Relaxed structures from a DFT study of interstitial H near the interface of nitrided SiO2 on 4H-SiC(11-20)

They can include metastable forms and reference structures, such as a clean host or a free molecule. Learned potentials proposed many of the starting structures, and made any amorphous part.

A periodic cell (C68H5N12O60Si107, net moment 1 μB), relaxed in r2SCAN:
252
Lattice="10.6618 0 0 0 10.0772 0 0.2082 1.0451 27.3764" pbc="T T T"
Si 2.631 0.178 0.596
C 2.72 2.137 0.56
Si 0.946 2.887 0.635
Si 8.013 0.406 0.727
Si 9.95 5.392 0.68
Si 6.194 7.821 0.708
C 6.3 9.694 0.7
Si 6.264 2.859 0.78
Si 4.583 5.291 0.777
Si 0.931 7.848 0.77
N 1.002 9.611 0.85
N 7.85 2.157 0.909
N 0.875 4.649 0.851
N 6.209 4.612 0.89
N 4.619 7.044 0.904
N 10.006 7.143 0.897
C 0.038 2.134 2.132
C 8.934 4.674 2.12
C 7.202 7.177 2.149
C 3.614 9.667 2.125
Si 0.072 0.245 2.17
Si 5.372 0.27 2.197
C 5.343 2.15 2.242
Si 3.579 2.752 2.202
Si 8.909 2.783 2.175
C 3.58 4.648 2.22
Si 1.817 5.278 2.203
Si 7.165 5.288 2.189
C 1.869 7.16 2.219
Si 3.638 7.762 2.199
Si 8.977 7.805 2.179
C 8.959 9.706 2.157
Si 2.715 0.225 3.709
Si 8.07 0.254 3.735
C 2.689 2.121 3.725
Si 0.915 2.758 3.722
C 6.295 4.646 3.738
C 0.928 4.651 3.747
Si 9.815 5.288 3.727
C 9.827 7.19 3.749
Si 6.299 7.814 3.727
C 0.935 9.692 3.741
C 6.284 9.702 3.727
C 8.065 2.154 3.751
Si 6.271 2.763 3.76
Si 4.498 5.277 3.775
C 4.51 7.194 3.761
Si 0.953 7.799 3.754
Si 0.059 0.247 5.285
Si 5.391 0.245 5.274
C 0.048 2.14 5.277
C 5.379 2.139 5.29
Si 3.592 2.747 5.277
Si 8.936 2.769 5.291
C 3.577 4.626 5.291
C 8.934 4.658 5.275
Si 1.815 5.276 5.287
Si 7.146 5.287 5.292
H 5.38 6 5.279
C 1.835 7.176 5.29
C 7.178 7.194 5.277
Si 3.609 7.813 5.293
Si 8.955 7.809 5.287
C 3.608 9.697 5.266
C 8.945 9.696 5.279
C 2.712 2.136 6.826
C 8.049 2.141 6.831
Si 0.937 2.763 6.821
Si 6.27 2.757 6.83
C 6.283 4.636 6.849
C 0.935 4.652 6.828
Si 4.5 5.281 6.815
Si 9.824 5.285 6.819
C 4.496 7.191 6.838
C 9.833 7.18 6.825
Si 0.947 7.802 6.826
Si 6.28 7.815 6.822
C 0.944 9.691 6.83
C 6.275 9.698 6.817
Si 2.718 10.323 6.82
Si 8.055 10.326 6.821
C 5.377 2.14 8.362
C 10.712 2.138 8.363
Si 3.602 2.766 8.368
Si 8.935 2.764 8.371
C 3.604 4.655 8.364
C 8.938 4.653 8.364
Si 1.828 5.283 8.363
Si 7.165 5.285 8.37
C 1.835 7.178 8.359
C 7.169 7.18 8.353
Si 3.608 7.807 8.377
Si 8.945 7.803 8.36
C 3.606 9.696 8.365
C 8.942 9.692 8.363
Si 5.384 10.326 8.355
Si 10.718 10.322 8.375
C 2.71 2.142 9.917
C 8.041 2.141 9.914
Si 0.93 2.759 9.907
Si 6.264 2.768 9.896
C 0.937 4.648 9.901
C 6.271 4.657 9.905
Si 4.495 5.286 9.899
Si 9.823 5.28 9.904
C 4.508 7.184 9.91
C 9.837 7.176 9.894
Si 0.953 7.8 9.896
Si 6.284 7.806 9.89
C 0.945 9.69 9.926
C 6.277 9.693 9.885
Si 2.721 10.323 9.914
Si 8.054 10.324 9.903
C 10.703 2.134 11.445
C 5.38 2.153 11.428
C 3.617 4.662 11.439
Si 1.831 5.272 11.433
Si 7.149 5.291 11.443
C 1.848 7.18 11.419
C 7.176 7.188 11.421
Si 8.963 7.805 11.43
C 8.939 9.697 11.446
Si 5.397 10.329 11.417
Si 3.591 2.771 11.46
Si 8.918 2.752 11.466
C 8.922 4.646 11.45
Si 3.629 7.804 11.454
C 3.61 9.701 11.46
Si 10.716 10.314 11.48
C 2.665 2.15 13.043
C 8.018 2.131 13.045
Si 0.889 2.727 13.015
Si 6.249 2.776 12.985
C 0.929 4.631 12.98
C 6.264 4.666 13.021
Si 4.479 5.295 13.001
Si 9.842 5.288 12.962
C 4.552 7.178 13.02
C 9.887 7.176 12.961
Si 0.994 7.793 12.977
Si 6.318 7.803 12.98
C 6.292 9.698 12.957
Si 2.704 10.342 13.01
Si 8.069 10.303 13.015
C 0.95 9.682 13.082
N 2.012 7.111 14.243
N 10.574 2.009 14.33
N 5.223 2.147 14.262
N 3.49 4.631 14.317
N 7.322 7.143 14.28
Si 1.88 5.375 14.415
Si 8.935 7.822 14.441
N 9.009 9.584 14.353
Si 5.346 10.461 14.377
Si 8.99 2.77 14.542
Si 3.641 2.878 14.474
C 8.996 4.673 14.55
Si 7.239 5.384 14.47
Si 3.588 7.826 14.484
C 3.649 9.692 14.487
Si 10.598 10.334 14.568
H 3.139 10.047 15.393
O 6.349 10.119 15.587
O 0.916 5.158 15.734
H 8.41 2.275 15.81
O 6.458 4.933 15.812
O 9.642 7.115 15.752
Si 9.976 5.504 15.92
O 4.181 7.321 15.911
O 3.141 2.525 16.002
O 0.441 9.899 16.085
O 4.151 4.684 17.133
Si 5.735 5.051 17.234
Si 6.394 10.017 17.168
Si 3.332 3.323 17.419
O 9.533 5.055 17.412
Si 4.636 7.597 17.434
O 5.135 9.121 17.629
O 7.774 9.335 17.592
Si 0.53 9.974 17.718
O 6.412 1.413 17.781
O 5.838 6.566 17.773
O 0.384 1.447 18.125
O 1.896 3.579 18.087
O 6.404 4 18.255
O 1.955 9.441 18.268
O 4.218 2.503 18.513
O 3.421 7.337 18.467
O 10.08 9.145 18.575
Si 5.826 2.565 18.72
Si 0.939 2.662 19.016
Si 9.868 5.023 18.992
Si 8.526 9.28 19.015
O 0.428 6.047 19.315
Si 2.742 8.512 19.343
O 10.317 3.538 19.45
O 7.885 8.021 19.798
O 8.613 5.49 19.913
O 8.264 10.588 19.947
O 3.941 9.317 20.065
O 6.302 2.329 20.23
O 1.809 2.15 20.275
O 1.781 7.913 20.503
Si 0.656 6.789 20.741
Si 8.428 6.864 20.774
Si 7.205 1.204 20.967
O 9.896 7.403 21.235
Si 4.559 9.78 21.479
O 6.144 10.146 21.461
Si 2.347 1.832 21.75
O 3.743 1.04 21.847
O 1.036 5.711 21.896
O 7.46 6.628 22.037
O 8.056 1.961 22.124
O 1.172 0.969 22.472
O 4.301 8.583 22.536
O 2.641 3.168 22.623
O 9.685 4.114 22.642
O 7.004 4.219 22.94
Si 8.328 3.278 23.038
Si 0.181 5.156 23.161
Si 6.838 5.796 23.295
O 5.301 6.306 23.559
Si 4.939 7.884 23.841
O 10.176 6.367 23.969
O 6.393 8.535 24.053
Si 1.021 10.843 24.069
Si 2.314 3.393 24.192
O 1.205 4.549 24.246
O 10.134 10.718 24.438
O 1.911 9.588 24.522
O 8.588 2.791 24.569
O 7.688 5.985 24.671
O 1.646 2.061 24.818
O 8.886 8.262 25.046
O 7.559 10.528 25.014
O 3.602 3.746 25.085
Si 9.097 6.662 25.113
O 4.01 8.225 25.136
Si 8.895 1.336 25.194
Si 7.431 8.938 25.195
Si 2.851 9.176 25.769
Si 4.042 3.998 26.616
O 9.538 6.128 26.577
O 6.904 8.402 26.62
O 3.392 10.496 26.613
O 9.17 1.321 26.781
O 5.594 3.479 26.827
H 0.408 3.621 26.778
O 4.109 5.626 26.842
O 1.887 8.373 26.794
H 5.97 11.087 27.186

A periodic cell (C68H5N12O60Si107, charge -1), relaxed in r2SCAN:
252
Lattice="10.6618 0 0 0 10.0772 0 0.2082 1.0451 27.3764" pbc="T T T"
Si 2.63 0.183 0.606
C 2.719 2.14 0.564
Si 0.949 2.891 0.644
Si 8.008 0.404 0.737
Si 9.959 5.389 0.69
Si 6.191 7.815 0.717
C 6.298 9.689 0.702
Si 6.26 2.86 0.784
Si 4.578 5.287 0.801
Si 0.93 7.846 0.779
N 1 9.612 0.848
N 7.848 2.155 0.906
N 6.21 4.613 0.875
N 0.883 4.651 0.852
N 4.616 7.046 0.898
N 10.004 7.142 0.894
C 0.037 2.132 2.132
C 8.937 4.671 2.113
C 7.201 7.17 2.149
C 3.611 9.667 2.122
Si 0.071 0.244 2.174
Si 5.368 0.269 2.2
C 5.341 2.145 2.24
Si 3.583 2.769 2.216
Si 8.908 2.783 2.178
C 3.592 4.656 2.247
Si 1.831 5.275 2.216
Si 7.165 5.274 2.186
C 1.869 7.159 2.219
Si 3.639 7.762 2.204
Si 8.973 7.799 2.183
C 8.959 9.702 2.158
Si 2.713 0.225 3.709
Si 8.07 0.253 3.74
C 2.685 2.116 3.724
Si 0.914 2.761 3.725
C 6.317 4.62 3.71
C 0.916 4.651 3.746
Si 9.802 5.284 3.736
C 9.826 7.188 3.748
Si 6.293 7.811 3.736
C 0.933 9.69 3.742
C 6.284 9.702 3.727
C 8.068 2.148 3.751
Si 6.275 2.763 3.755
C 4.504 7.21 3.751
Si 0.952 7.794 3.757
Si 4.549 5.306 3.864
Si 0.058 0.25 5.285
Si 5.39 0.248 5.274
C 0.045 2.142 5.279
C 5.378 2.14 5.291
Si 3.584 2.747 5.277
Si 8.93 2.784 5.29
C 3.539 4.6 5.291
C 8.907 4.667 5.276
Si 1.808 5.265 5.286
Si 7.057 5.308 5.293
H 5.378 5.877 5.3
C 1.834 7.17 5.29
C 7.186 7.206 5.278
Si 3.615 7.81 5.293
Si 8.95 7.807 5.286
C 3.606 9.698 5.267
C 8.949 9.695 5.28
Si 4.551 5.309 6.726
C 2.709 2.131 6.83
C 8.053 2.134 6.832
Si 0.937 2.766 6.818
Si 6.275 2.755 6.836
C 0.925 4.652 6.831
Si 9.812 5.282 6.809
C 4.49 7.207 6.848
C 9.832 7.179 6.826
Si 0.946 7.797 6.822
Si 6.275 7.811 6.814
C 0.943 9.688 6.83
C 6.276 9.699 6.819
Si 2.717 10.323 6.82
Si 8.056 10.325 6.818
C 6.302 4.607 6.882
C 3.618 4.665 8.34
Si 1.843 5.28 8.35
C 5.375 2.134 8.366
C 10.712 2.137 8.365
Si 3.606 2.783 8.357
Si 8.936 2.764 8.366
C 8.943 4.651 8.37
Si 7.167 5.273 8.371
C 1.834 7.179 8.36
C 7.169 7.174 8.354
Si 3.608 7.809 8.371
Si 8.942 7.798 8.355
C 3.604 9.697 8.37
C 8.943 9.688 8.364
Si 5.381 10.325 8.352
Si 10.718 10.321 8.37
C 2.712 2.145 9.916
C 8.041 2.139 9.914
Si 0.934 2.761 9.901
Si 6.262 2.769 9.891
C 0.943 4.649 9.899
C 6.271 4.656 9.914
Si 4.494 5.283 9.877
Si 9.829 5.278 9.897
C 4.508 7.183 9.911
C 9.838 7.175 9.895
Si 0.954 7.798 9.889
Si 6.285 7.801 9.883
C 0.946 9.689 9.927
C 6.277 9.69 9.886
Si 2.722 10.328 9.908
Si 8.054 10.322 9.897
C 10.704 2.134 11.445
C 5.381 2.151 11.43
C 3.621 4.663 11.436
Si 1.835 5.271 11.424
Si 7.149 5.289 11.439
C 1.849 7.179 11.419
C 7.177 7.186 11.422
Si 3.631 7.803 11.447
Si 8.964 7.802 11.424
C 8.939 9.695 11.446
Si 5.398 10.327 11.412
Si 3.592 2.773 11.452
Si 8.919 2.751 11.46
C 8.924 4.645 11.45
C 3.61 9.701 11.46
Si 10.717 10.313 11.473
C 2.665 2.148 13.043
C 8.018 2.13 13.045
Si 0.89 2.726 13.009
Si 6.249 2.775 12.981
C 0.931 4.63 12.979
C 6.266 4.664 13.024
Si 4.481 5.293 12.993
Si 9.844 5.286 12.955
C 4.553 7.176 13.021
C 9.888 7.174 12.962
Si 0.996 7.792 12.971
Si 6.319 7.801 12.975
C 6.293 9.696 12.957
Si 2.706 10.341 13.004
Si 8.07 10.302 13.009
C 0.951 9.681 13.082
N 2.012 7.11 14.245
N 10.575 2.009 14.331
N 5.224 2.147 14.265
N 3.492 4.63 14.317
N 7.322 7.143 14.283
Si 1.881 5.374 14.408
Si 8.937 7.82 14.436
N 9.009 9.583 14.354
Si 5.346 10.46 14.37
Si 8.991 2.768 14.536
Si 3.641 2.877 14.466
C 8.997 4.671 14.548
Si 7.24 5.383 14.464
Si 3.588 7.824 14.478
C 3.65 9.69 14.486
Si 10.598 10.333 14.561
H 3.139 10.046 15.39
O 6.343 10.119 15.588
O 0.919 5.158 15.733
H 8.414 2.277 15.809
O 6.466 4.935 15.817
O 9.642 7.114 15.753
Si 9.978 5.502 15.912
O 4.177 7.324 15.914
O 3.142 2.525 16
O 0.439 9.903 16.087
O 4.153 4.686 17.136
Si 5.737 5.052 17.231
Si 6.393 10.017 17.166
Si 3.333 3.323 17.413
O 9.538 5.055 17.41
Si 4.635 7.597 17.433
O 5.137 9.12 17.637
O 7.773 9.336 17.594
Si 0.529 9.976 17.716
O 6.413 1.411 17.786
O 5.836 6.566 17.777
O 0.388 1.447 18.135
O 1.9 3.581 18.089
O 6.403 4.001 18.257
O 1.953 9.44 18.27
O 4.217 2.503 18.51
O 3.424 7.338 18.473
O 10.079 9.149 18.577
Si 5.825 2.566 18.719
Si 0.945 2.664 19.021
Si 9.872 5.026 18.987
Si 8.524 9.283 19.015
O 0.431 6.051 19.313
Si 2.742 8.514 19.345
O 10.323 3.544 19.452
O 7.884 8.024 19.8
O 8.617 5.494 19.909
O 8.262 10.591 19.948
O 3.937 9.324 20.067
O 6.3 2.332 20.229
O 1.814 2.158 20.282
O 1.782 7.914 20.505
Si 0.656 6.791 20.741
Si 8.428 6.865 20.774
Si 7.203 1.208 20.968
O 9.897 7.408 21.23
Si 4.557 9.781 21.484
O 6.142 10.149 21.459
Si 2.348 1.837 21.76
O 3.744 1.044 21.851
O 1.031 5.71 21.893
O 7.46 6.627 22.034
O 8.054 1.967 22.121
O 1.173 0.973 22.475
O 4.303 8.58 22.534
O 2.644 3.173 22.63
O 9.684 4.115 22.641
O 7.004 4.223 22.938
Si 8.327 3.28 23.042
Si 0.178 5.159 23.164
Si 6.839 5.799 23.3
O 5.302 6.308 23.555
Si 4.939 7.886 23.848
O 10.17 6.373 23.96
O 6.393 8.535 24.05
Si 1.021 10.846 24.076
Si 2.317 3.401 24.204
O 1.204 4.555 24.244
O 10.131 10.726 24.434
O 1.914 9.593 24.521
O 8.587 2.792 24.569
O 7.694 5.986 24.669
O 1.641 2.068 24.818
O 8.884 8.266 25.037
O 7.558 10.529 24.996
O 3.602 3.755 25.091
Si 9.101 6.668 25.121
O 4.003 8.231 25.131
Si 8.892 1.336 25.199
Si 7.428 8.941 25.199
Si 2.849 9.181 25.78
Si 4.039 4.003 26.632
O 9.553 6.131 26.573
O 6.903 8.408 26.618
O 3.389 10.504 26.609
O 9.161 1.314 26.781
O 5.592 3.477 26.825
H 0.411 3.626 26.784
O 4.106 5.629 26.85
O 1.88 8.377 26.791
H 5.966 11.084 27.19

A periodic cell (C68H5N12O60Si107, charge +1), relaxed in r2SCAN:
252
Lattice="10.6618 0 0 0 10.0772 0 0.2082 1.0451 27.3764" pbc="T T T"
Si 2.643 0.169 0.592
C 2.732 2.129 0.561
Si 0.957 2.879 0.629
Si 8.026 0.4 0.718
Si 9.959 5.384 0.673
Si 6.206 7.816 0.704
C 6.311 9.689 0.7
Si 6.275 2.852 0.773
Si 4.595 5.283 0.775
Si 0.947 7.84 0.769
N 7.86 2.15 0.91
N 0.884 4.641 0.855
N 6.219 4.604 0.897
N 4.636 7.034 0.93
N 10.022 7.134 0.902
N 1.015 9.602 0.856
C 0.048 2.127 2.133
C 8.942 4.668 2.124
C 3.627 9.656 2.133
Si 0.083 0.238 2.166
Si 5.383 0.264 2.191
C 5.354 2.146 2.242
Si 3.589 2.74 2.195
Si 8.919 2.777 2.17
C 3.589 4.64 2.221
Si 1.826 5.27 2.2
Si 7.174 5.283 2.189
C 1.885 7.152 2.228
C 7.216 7.171 2.15
Si 3.652 7.753 2.213
Si 8.993 7.8 2.175
C 8.97 9.7 2.157
Si 2.724 0.216 3.704
Si 8.078 0.25 3.727
C 2.699 2.111 3.726
C 8.069 2.151 3.75
Si 0.922 2.749 3.719
C 0.941 4.644 3.75
Si 9.828 5.28 3.721
C 9.849 7.182 3.75
Si 6.312 7.802 3.716
C 0.947 9.685 3.745
C 6.293 9.691 3.726
Si 6.277 2.765 3.755
C 6.29 4.66 3.756
Si 4.5 5.266 3.756
C 4.529 7.172 3.795
Si 0.972 7.794 3.753
Si 0.065 0.243 5.281
Si 5.404 0.246 5.261
C 0.054 2.134 5.276
C 5.385 2.134 5.286
Si 3.599 2.736 5.268
Si 8.943 2.761 5.285
C 3.599 4.627 5.279
C 8.944 4.651 5.274
Si 1.824 5.265 5.286
Si 7.172 5.272 5.281
C 1.86 7.169 5.309
C 7.2 7.172 5.25
Si 3.614 7.821 5.279
Si 8.975 7.804 5.274
C 3.623 9.686 5.28
C 8.951 9.69 5.277
C 2.715 2.135 6.821
C 8.053 2.14 6.829
Si 0.936 2.757 6.819
Si 6.275 2.751 6.822
C 0.94 4.647 6.826
C 6.276 4.644 6.822
Si 4.487 5.194 6.807
Si 9.828 5.279 6.818
C 9.833 7.175 6.823
Si 0.938 7.803 6.824
Si 6.388 7.842 6.76
C 0.945 9.688 6.832
C 6.283 9.697 6.808
Si 2.712 10.326 6.817
Si 8.072 10.33 6.819
C 4.532 7.128 6.861
H 5.042 7.047 7.843
C 7.166 7.183 8.336
C 5.378 2.136 8.355
C 10.713 2.137 8.363
Si 3.599 2.751 8.372
Si 8.936 2.76 8.374
C 3.6 4.645 8.362
C 8.937 4.651 8.36
Si 1.818 5.268 8.367
Si 7.165 5.276 8.362
C 1.802 7.17 8.365
Si 8.953 7.803 8.363
Si 3.504 7.854 8.447
C 3.6 9.703 8.364
C 8.943 9.69 8.363
Si 5.391 10.322 8.357
Si 10.719 10.322 8.379
C 2.707 2.141 9.919
C 8.04 2.141 9.913
Si 0.925 2.756 9.914
Si 6.262 2.766 9.898
C 0.932 4.646 9.903
C 6.267 4.66 9.897
Si 4.489 5.276 9.907
Si 9.816 5.275 9.91
C 4.493 7.188 9.9
C 9.825 7.172 9.898
Si 0.931 7.801 9.918
Si 6.287 7.816 9.897
C 0.94 9.688 9.931
C 6.275 9.695 9.884
Si 2.711 10.33 9.932
Si 8.056 10.326 9.908
C 10.699 2.134 11.448
C 5.378 2.154 11.426
C 3.612 4.662 11.439
Si 1.825 5.27 11.441
Si 7.145 5.288 11.446
C 1.842 7.178 11.423
C 7.167 7.186 11.416
Si 8.956 7.805 11.439
C 8.934 9.696 11.448
Si 5.395 10.331 11.425
Si 3.588 2.769 11.47
Si 8.915 2.75 11.474
C 8.918 4.645 11.451
Si 3.62 7.806 11.472
C 3.607 9.701 11.463
Si 10.711 10.315 11.491
C 8.015 2.131 13.046
C 2.662 2.15 13.046
Si 0.885 2.726 13.023
Si 6.247 2.776 12.99
C 0.925 4.63 12.983
C 6.26 4.666 13.018
Si 4.476 5.294 13.008
Si 9.837 5.287 12.97
C 4.546 7.177 13.02
C 9.88 7.175 12.963
Si 0.987 7.794 12.988
Si 6.312 7.804 12.985
C 6.288 9.697 12.957
Si 2.7 10.343 13.022
Si 8.065 10.304 13.023
C 0.945 9.682 13.085
N 2.009 7.11 14.244
N 10.569 2.008 14.331
N 5.219 2.146 14.26
N 3.486 4.63 14.315
N 7.317 7.142 14.276
Si 1.876 5.375 14.423
Si 8.929 7.822 14.449
N 9.006 9.583 14.353
Si 5.345 10.46 14.386
Si 3.639 2.878 14.484
Si 7.234 5.382 14.476
Si 3.583 7.826 14.494
C 3.646 9.691 14.492
Si 8.986 2.77 14.55
C 8.992 4.673 14.552
Si 10.595 10.333 14.58
H 3.138 10.046 15.4
O 6.354 10.115 15.585
O 0.91 5.156 15.734
H 8.402 2.271 15.813
O 6.448 4.927 15.808
O 9.638 7.113 15.753
Si 9.971 5.502 15.931
O 4.184 7.312 15.907
O 3.139 2.521 16.004
O 0.443 9.891 16.085
O 4.149 4.677 17.131
Si 5.732 5.043 17.238
Si 6.396 10.011 17.172
Si 3.33 3.317 17.429
O 9.525 5.05 17.415
Si 4.636 7.59 17.437
O 5.131 9.116 17.618
O 7.773 9.326 17.592
Si 0.532 9.966 17.725
O 6.409 1.409 17.774
O 5.84 6.561 17.768
O 0.383 1.44 18.12
O 1.892 3.573 18.087
O 6.406 3.992 18.253
O 1.959 9.434 18.269
O 4.219 2.498 18.517
O 3.417 7.327 18.46
O 10.08 9.133 18.571
Si 5.828 2.558 18.723
Si 0.934 2.653 19.017
Si 9.863 5.014 18.999
Si 8.526 9.27 19.017
O 0.425 6.036 19.316
Si 2.743 8.501 19.345
O 10.31 3.527 19.448
O 7.885 8.012 19.799
O 8.607 5.481 19.917
O 8.267 10.581 19.944
O 3.949 9.297 20.063
O 6.308 2.32 20.23
O 1.805 2.14 20.274
O 1.781 7.903 20.501
Si 0.657 6.779 20.742
Si 8.428 6.856 20.777
Si 7.21 1.194 20.968
O 9.897 7.392 21.237
Si 4.564 9.769 21.476
O 6.149 10.135 21.459
Si 2.351 1.821 21.745
O 3.748 1.031 21.835
O 1.04 5.7 21.896
O 7.462 6.621 22.042
O 8.059 1.948 22.127
O 1.182 0.956 22.473
O 4.303 8.579 22.542
O 2.646 3.156 22.62
O 9.688 4.104 22.643
O 7.008 4.208 22.946
Si 8.332 3.267 23.037
Si 0.186 5.144 23.159
Si 6.841 5.785 23.297
O 5.306 6.297 23.565
Si 4.948 7.875 23.839
O 10.183 6.355 23.973
O 6.402 8.528 24.053
Si 1.03 10.831 24.068
Si 2.317 3.382 24.187
O 1.207 4.535 24.247
O 10.143 10.704 24.442
O 1.917 9.576 24.53
O 8.595 2.781 24.571
O 7.691 5.976 24.676
O 1.657 2.047 24.822
O 7.567 10.518 25.032
O 3.606 3.739 25.084
Si 9.101 6.65 25.11
O 4.026 8.217 25.144
O 8.894 8.251 25.058
Si 8.905 1.326 25.19
Si 7.439 8.927 25.193
Si 2.865 9.165 25.766
Si 4.051 3.991 26.607
O 9.542 6.117 26.581
O 6.905 8.389 26.621
O 3.407 10.484 26.62
O 9.187 1.316 26.782
O 5.603 3.472 26.827
H 0.416 3.613 26.776
O 4.118 5.619 26.847
O 1.911 8.361 26.805
H 5.983 11.078 27.182
